Relaxed structures from a DFT study of CF3 adsorbed on Si(100)-(2×1), with one H on each dimer atom

They can include metastable forms and reference structures, such as a clean host or a free molecule. Learned potentials proposed many of the starting structures, and made any amorphous part.

A slab (CF3H24Si56, net moment 1 μB), relaxed in r2SCAN+rVV10 with the first 32 atoms held:
84
Lattice="10.8715 0 0 0 10.8715 0 0 0 27" pbc="T T F"
H 0.806 0.806 5.006
H 6.239 0.804 5
H 1.912 1.912 5.006
H 7.35 1.914 5
H 3.524 3.524 5.006
H 8.957 3.522 5
H 4.63 4.63 5.006
H 10.068 4.632 5
H 0.804 6.239 5
H 6.242 6.242 5.006
H 7.348 7.348 5.006
H 1.914 7.35 5
H 3.522 8.957 5
H 8.959 8.959 5.006
H 4.632 10.068 5
H 10.066 10.066 5.006
Si 0 0 5.928
Si 5.436 0 5.928
Si 2.718 2.718 5.928
Si 8.154 2.718 5.928
Si 0 5.436 5.928
Si 5.436 5.436 5.928
Si 2.718 8.154 5.928
Si 8.154 8.154 5.928
Si 4.077 1.359 7.287
Si 9.513 1.359 7.287
Si 1.359 4.077 7.287
Si 6.795 4.077 7.287
Si 4.077 6.795 7.287
Si 9.513 6.795 7.287
Si 1.359 9.513 7.287
Si 6.795 9.513 7.287
Si 8.129 0.025 8.646
Si 5.461 2.693 8.644
Si 10.855 2.729 8.641
Si 8.171 5.434 8.643
Si 2.697 5.457 8.644
Si 0.026 8.129 8.649
Si 5.425 8.17 8.64
Si 2.719 10.854 8.643
Si 4.079 4.075 9.92
Si 9.512 9.514 9.921
Si 1.333 1.341 9.955
Si 9.523 4.089 10.04
Si 6.812 6.821 9.954
Si 4.065 9.503 10.04
Si 6.796 1.359 10.088
Si 1.364 6.79 10.088
Si 2.717 2.71 11.235
Si 5.445 5.437 11.234
Si 8.181 8.193 11.291
Si 10.833 10.842 11.294
Si 8.18 2.753 11.441
Si 5.401 10.846 11.441
Si 0.013 5.404 11.469
Si 2.751 8.141 11.468
Si 9.565 1.341 12.742
Si 4.004 1.414 12.707
Si 1.452 3.99 12.739
Si 6.74 4.15 12.707
Si 4.165 6.702 12.738
Si 9.449 6.818 12.719
Si 6.813 9.461 12.741
Si 1.338 9.573 12.722
Si 4.972 3.183 13.912
Si 3.273 4.882 13.947
Si 7.942 0.212 13.964
Si 2.221 0.508 13.956
Si 0.512 2.213 13.968
Si 7.646 5.934 13.955
Si 5.941 7.642 13.967
Si 10.688 8.335 13.996
H 9.755 9.274 14.679
H 2.606 0.127 15.346
H 5.345 2.81 15.308
H 8.03 5.549 15.345
H 0.148 2.595 15.363
H 2.961 5.199 15.364
H 5.558 8.006 15.362
H 8.193 10.831 15.41
F 0.502 6.1 15.492
C 0.68 7.448 15.506
F 2.022 7.657 15.542
F 0.198 7.879 16.691

A slab (CF3H24Si56, net moment 1 μB), relaxed in r2SCAN+rVV10 with the first 32 atoms held:
84
Lattice="10.8715 0 0 0 10.8715 0 0 0 27" pbc="T T F"
H 0.806 0.806 5.006
H 6.239 0.804 5
H 1.912 1.912 5.006
H 7.35 1.914 5
H 3.524 3.524 5.006
H 8.957 3.522 5
H 4.63 4.63 5.006
H 10.068 4.632 5
H 0.804 6.239 5
H 6.242 6.242 5.006
H 7.348 7.348 5.006
H 1.914 7.35 5
H 3.522 8.957 5
H 8.959 8.959 5.006
H 4.632 10.068 5
H 10.066 10.066 5.006
Si 0 0 5.928
Si 5.436 0 5.928
Si 2.718 2.718 5.928
Si 8.154 2.718 5.928
Si 0 5.436 5.928
Si 5.436 5.436 5.928
Si 2.718 8.154 5.928
Si 8.154 8.154 5.928
Si 4.077 1.359 7.287
Si 9.513 1.359 7.287
Si 1.359 4.077 7.287
Si 6.795 4.077 7.287
Si 4.077 6.795 7.287
Si 9.513 6.795 7.287
Si 1.359 9.513 7.287
Si 6.795 9.513 7.287
Si 8.131 0.023 8.643
Si 5.459 2.695 8.643
Si 10.849 2.741 8.643
Si 8.177 5.413 8.643
Si 2.695 5.46 8.644
Si 0.025 8.131 8.644
Si 5.412 8.177 8.644
Si 2.741 10.848 8.644
Si 1.359 1.358 9.917
Si 4.078 4.078 9.917
Si 6.794 6.795 9.917
Si 9.514 9.513 9.917
Si 6.794 1.358 10.084
Si 9.514 4.078 10.083
Si 1.362 6.797 10.086
Si 4.075 9.511 10.086
Si 0.001 0 11.234
Si 2.718 2.719 11.23
Si 5.435 5.437 11.235
Si 8.154 8.154 11.23
Si 8.154 2.719 11.482
Si 0.003 5.438 11.483
Si 2.719 8.153 11.494
Si 5.434 10.869 11.483
Si 9.588 1.284 12.722
Si 4 1.435 12.722
Si 1.438 4.002 12.723
Si 6.72 4.152 12.723
Si 4.157 6.716 12.734
Si 9.437 6.872 12.722
Si 6.87 9.434 12.723
Si 1.281 9.592 12.732
Si 2.206 0.518 13.941
Si 0.503 2.217 13.94
Si 4.932 3.221 13.941
Si 3.229 4.921 13.946
Si 7.652 5.94 13.941
Si 5.952 7.643 13.946
Si 10.355 8.666 13.941
Si 8.655 10.369 13.94
H 2.583 0.162 15.342
H 0.126 2.595 15.335
H 5.31 2.84 15.335
H 2.851 5.279 15.345
H 8.032 5.562 15.335
H 5.594 8.021 15.345
H 10.711 8.289 15.342
H 8.278 10.745 15.335
F 2.747 8.135 15.484
C 2.368 8.515 16.696
F 1.834 7.509 17.36
F 3.376 9.047 17.358

A slab (CF3H24Si56, net moment 1 μB), relaxed in r2SCAN+rVV10 with the first 32 atoms held:
84
Lattice="10.8715 0 0 0 10.8715 0 0 0 27" pbc="T T F"
H 0.806 0.806 5.006
H 6.239 0.804 5
H 1.912 1.912 5.006
H 7.35 1.914 5
H 3.524 3.524 5.006
H 8.957 3.522 5
H 4.63 4.63 5.006
H 10.068 4.632 5
H 0.804 6.239 5
H 6.242 6.242 5.006
H 7.348 7.348 5.006
H 1.914 7.35 5
H 3.522 8.957 5
H 8.959 8.959 5.006
H 4.632 10.068 5
H 10.066 10.066 5.006
Si 0 0 5.928
Si 5.436 0 5.928
Si 2.718 2.718 5.928
Si 8.154 2.718 5.928
Si 0 5.436 5.928
Si 5.436 5.436 5.928
Si 2.718 8.154 5.928
Si 8.154 8.154 5.928
Si 4.077 1.359 7.287
Si 9.513 1.359 7.287
Si 1.359 4.077 7.287
Si 6.795 4.077 7.287
Si 4.077 6.795 7.287
Si 9.513 6.795 7.287
Si 1.359 9.513 7.287
Si 6.795 9.513 7.287
Si 8.131 0.023 8.642
Si 5.462 2.692 8.647
Si 10.868 2.734 8.642
Si 8.157 5.421 8.643
Si 2.693 5.461 8.646
Si 0.024 8.131 8.644
Si 5.42 8.157 8.642
Si 2.733 10.869 8.643
Si 4.077 4.077 9.918
Si 9.512 9.513 9.917
Si 1.385 1.388 9.963
Si 9.515 4.078 10.035
Si 6.766 6.769 9.963
Si 4.076 9.511 10.035
Si 6.799 1.355 10.087
Si 1.358 6.796 10.088
Si 0.004 0.006 11.232
Si 8.148 8.15 11.232
Si 2.759 2.761 11.302
Si 5.393 5.395 11.302
Si 8.193 2.727 11.448
Si 5.427 10.833 11.448
Si 10.84 5.424 11.453
Si 2.73 8.186 11.454
Si 9.595 1.287 12.721
Si 4.018 1.377 12.722
Si 1.39 4.019 12.742
Si 6.777 4.135 12.722
Si 4.136 6.764 12.741
Si 9.432 6.871 12.717
Si 6.867 9.43 12.721
Si 1.283 9.594 12.717
Si 10.356 8.669 13.928
Si 8.657 10.368 13.929
Si 2.21 0.496 13.96
Si 0.504 2.204 13.967
Si 5.59 2.564 13.99
Si 2.474 5.681 14.001
Si 7.658 5.944 13.96
Si 5.95 7.65 13.967
H 1.429 6.725 14.207
H 6.601 1.552 14.449
H 2.58 0.1 15.349
H 8.054 5.574 15.349
H 10.716 8.309 15.33
H 8.294 10.731 15.33
H 0.118 2.571 15.359
H 5.583 8.036 15.36
C 4.79 3.365 15.459
F 2.893 5.262 15.492
F 3.856 2.756 16.19
F 5.398 4.302 16.186
